Relaxed crystal structures

KFe2Se2 (I4/mmm), relaxed in PBEsol:
{"group": "I4/mmm", "cell": {"a": 3.774, "c": 13.188}, "sites": [["K", "2a", 0, 0, 0], ["Fe", "4d", 0, 0.5, 0.25], ["Se", "4e", 0, 0, 0.3498]]}
